Relaxed structures: P63/m Si3N4(10-10) on Pm-3m SrTiO3(110)

2 cells of Si3N4(10-10) on 2 of SrTiO3(110), with [0001] along [1-10]; the film is strained by +2.7% and −5.0% in the plane and +0.2% along its normal. The learned potential PET-MAD placed the film on the substrate, for up to three pairs of terminations. DFT then relaxed up to 6 Å on each side of the interface, with the rest of the substrate held and the rest of the film rigid, and the same atoms of each slab alone.

The interface (48 N, 42 O, 36 Si, 14 Sr and 14 Ti atoms), relaxed in r2SCAN+rVV10:
154
Lattice="0 5.5182 0 -7.804 0 0 0 0 51.84" pbc="T T F"
O -5.85 4.438 6.647
O -1.948 4.438 6.647
O -7.802 2.602 7.553
O -3.9 2.602 7.553
Sr -7.802 0.075 7.729
Sr -3.901 0.075 7.729
Ti -5.852 3.034 7.676
Ti -1.95 3.034 7.676
O -5.852 1.203 8.966
O -1.95 1.203 8.966
O -5.854 3.964 9.226
O -1.952 3.964 9.226
Ti -5.851 0.065 10.453
Ti -1.949 0.065 10.453
Sr -7.803 2.793 10.499
Sr -3.901 2.793 10.499
O -3.902 5.502 10.461
O 0 5.502 10.461
O -5.853 1.38 11.846
O -1.951 1.38 11.846
O -5.853 4.139 11.846
O -1.951 4.139 11.846
Sr -3.902 0 13.226
Sr 0 0 13.226
Ti -5.853 2.759 13.226
O -3.902 2.759 13.226
Ti -1.951 2.759 13.226
O 0 2.759 13.226
O -5.853 1.38 14.605
O -1.951 1.38 14.605
O -5.853 4.139 14.605
O -1.951 4.139 14.605
Ti -5.853 0 15.985
O -3.902 0 15.985
Ti -1.951 0 15.985
O 0 0 15.985
Sr -3.902 2.759 15.985
Sr 0 2.759 15.985
O -5.853 1.38 17.364
O -1.951 1.38 17.364
O -5.853 4.139 17.364
O -1.951 4.139 17.364
Sr -3.902 0 18.744
Sr 0 0 18.744
Ti -5.853 2.759 18.744
O -3.902 2.759 18.744
Ti -1.951 2.759 18.744
O 0 2.759 18.744
O -5.805 4.166 20.038
O -2.007 4.184 20.085
O -5.866 1.409 20.221
O -1.935 1.431 20.226
Sr -3.929 2.754 21.382
O -0.016 5.404 21.387
Ti -1.915 0.006 21.475
Sr -7.763 2.732 21.476
Ti -5.903 0.01 21.576
O -3.884 0.048 21.569
O -5.797 3.81 22.616
O -2.019 3.911 22.741
O -6.004 1.042 23.109
O -1.794 1.136 23.134
Ti -1.925 2.775 24.081
Sr -3.868 5.501 24.113
Ti -5.84 2.927 24.219
O -3.886 2.441 24.253
O -0.03 2.749 24.397
O -5.651 4.356 25.151
Sr -7.66 0.036 25.257
O -2.2 4.137 25.541
Si -2.472 3.935 27.14
N -6.591 2.479 27.449
N -6.631 5.282 27.541
N -4.1 3.897 27.642
N -4.119 1.127 27.667
N -1.621 2.548 27.698
N -1.625 5.282 27.797
Si -2.481 1.162 27.884
Si -5.075 2.54 28.102
Si -5.083 5.242 28.123
Si -0.01 2.531 28.558
Si -0.042 5.272 28.652
N -0.195 1.165 29.598
N -0.112 3.879 29.613
N -5.065 2.516 29.878
N -5.067 5.273 29.888
Si -5.102 1.137 30.88
Si -5.096 3.892 30.885
Si -0.301 1.144 31.313
Si -0.292 3.891 31.315
N -1.184 2.519 31.794
N -1.184 5.275 31.773
N -6.487 1.139 31.947
N -3.658 1.135 31.87
N -3.662 3.893 31.882
N -6.481 3.896 31.954
Si -2.801 2.513 32.4
Si -2.801 5.272 32.4
Si -6.29 1.143 33.671
Si -6.29 3.902 33.671
N -2.594 2.518 34.119
N -2.594 5.278 34.119
N -5.426 2.523 34.182
N -5.426 5.282 34.182
N -0.097 1.143 34.328
N -0.097 3.902 34.328
Si -0.99 2.523 34.79
Si -0.99 5.282 34.79
Si -3.986 2.519 35.161
Si -3.986 5.279 35.161
N -3.998 1.14 36.154
N -3.998 3.899 36.154
N -1.188 2.517 36.507
N -1.188 5.276 36.507
Si -1.202 1.138 37.5
Si -1.202 3.897 37.5
Si -4.2 1.135 37.87
Si -4.2 3.894 37.87
N -5.094 2.515 38.328
N -5.094 5.274 38.328
N -7.566 1.134 38.478
N -2.595 1.142 38.54
N -7.566 3.893 38.478
N -2.595 3.901 38.54
Si -6.703 2.513 38.989
Si -6.703 5.272 38.989
Si -2.388 1.143 40.261
Si -2.388 3.902 40.261
N -6.499 2.52 40.716
N -6.499 5.279 40.716
N -1.529 2.522 40.778
N -1.529 5.281 40.778
N -3.999 1.14 40.907
N -3.999 3.899 40.907
Si -4.888 2.519 41.362
Si -4.888 5.278 41.362
Si -0.092 2.52 41.75
Si -0.092 5.279 41.75
N -0.13 1.141 42.749
N -0.13 3.9 42.749
N -5.024 2.519 43.09
N -5.024 5.279 43.09
Si -5.229 1.139 44.084
Si -5.229 3.898 44.084
Si -0.126 1.14 44.5
Si -0.126 3.899 44.5
N -3.619 1.14 44.997
Si -2.734 2.519 45.014
N -1.11 2.52 44.955
N -3.619 3.899 44.997
Si -2.734 5.278 45.014
N -1.11 5.279 44.955
N -6.445 1.145 45.175
N -6.445 3.905 45.175

The strained slab of P63/m Si3N4(10-10) alone (48 N and 36 Si atoms), relaxed in r2SCAN+rVV10:
84
Lattice="0 5.5182 0 -7.804 0 0 0 0 30.72" pbc="T T F"
N -6.53 2.502 6.514
N -6.529 5.261 6.514
Si -2.43 1.123 6.712
N -1.542 2.502 6.656
Si -2.43 3.882 6.712
N -1.542 5.261 6.656
N -4.057 1.123 6.752
N -4.057 3.882 6.752
Si -5.062 2.503 7.182
Si -5.061 5.262 7.182
Si -7.735 2.502 7.591
Si -7.735 5.261 7.59
N -0.182 1.123 8.591
N -0.182 3.882 8.591
N -5.042 2.503 8.943
N -5.042 5.262 8.943
Si -5.091 1.123 9.935
Si -5.091 3.882 9.935
Si -0.299 1.123 10.316
Si -0.299 3.882 10.316
N -1.188 2.503 10.784
N -1.188 5.262 10.784
N -3.656 1.122 10.918
N -3.656 3.881 10.918
N -6.491 1.125 10.974
N -6.491 3.885 10.974
Si -2.796 2.501 11.43
Si -2.796 5.26 11.43
Si -6.285 1.13 12.702
Si -6.285 3.89 12.702
N -5.42 2.51 13.213
N -2.589 2.506 13.15
N -5.42 5.269 13.213
N -2.589 5.265 13.15
N -0.092 1.131 13.359
N -0.092 3.89 13.359
Si -0.985 2.51 13.821
Si -0.985 5.269 13.821
Si -3.981 2.507 14.192
Si -3.981 5.266 14.192
N -3.992 1.127 15.184
N -3.992 3.886 15.184
N -1.183 2.504 15.538
N -1.183 5.263 15.538
Si -1.197 1.125 16.531
Si -1.197 3.884 16.531
Si -4.195 1.122 16.901
Si -4.195 3.881 16.901
N -5.089 2.503 17.359
N -5.089 5.262 17.359
N -7.561 1.121 17.509
N -7.561 3.881 17.509
N -2.59 1.129 17.571
N -2.59 3.888 17.571
Si -6.698 2.501 18.02
Si -6.698 5.26 18.02
Si -2.383 1.13 19.292
Si -2.383 3.89 19.292
N -6.494 2.507 19.747
N -6.494 5.266 19.747
N -1.524 2.509 19.808
N -1.524 5.269 19.808
N -3.994 1.127 19.937
N -3.994 3.886 19.937
Si -4.883 2.506 20.393
Si -4.883 5.266 20.393
Si -0.087 2.507 20.781
Si -0.087 5.267 20.781
N -0.125 1.128 21.779
N -0.125 3.887 21.779
N -5.019 2.507 22.121
N -5.019 5.266 22.121
Si -5.224 1.127 23.114
Si -5.224 3.886 23.114
Si -0.121 1.127 23.53
Si -0.121 3.887 23.53
N -3.614 1.127 24.028
Si -2.729 2.506 24.045
N -1.105 2.507 23.985
N -3.614 3.886 24.028
Si -2.729 5.265 24.045
N -1.105 5.267 23.985
N -6.44 1.133 24.206
N -6.44 3.892 24.206
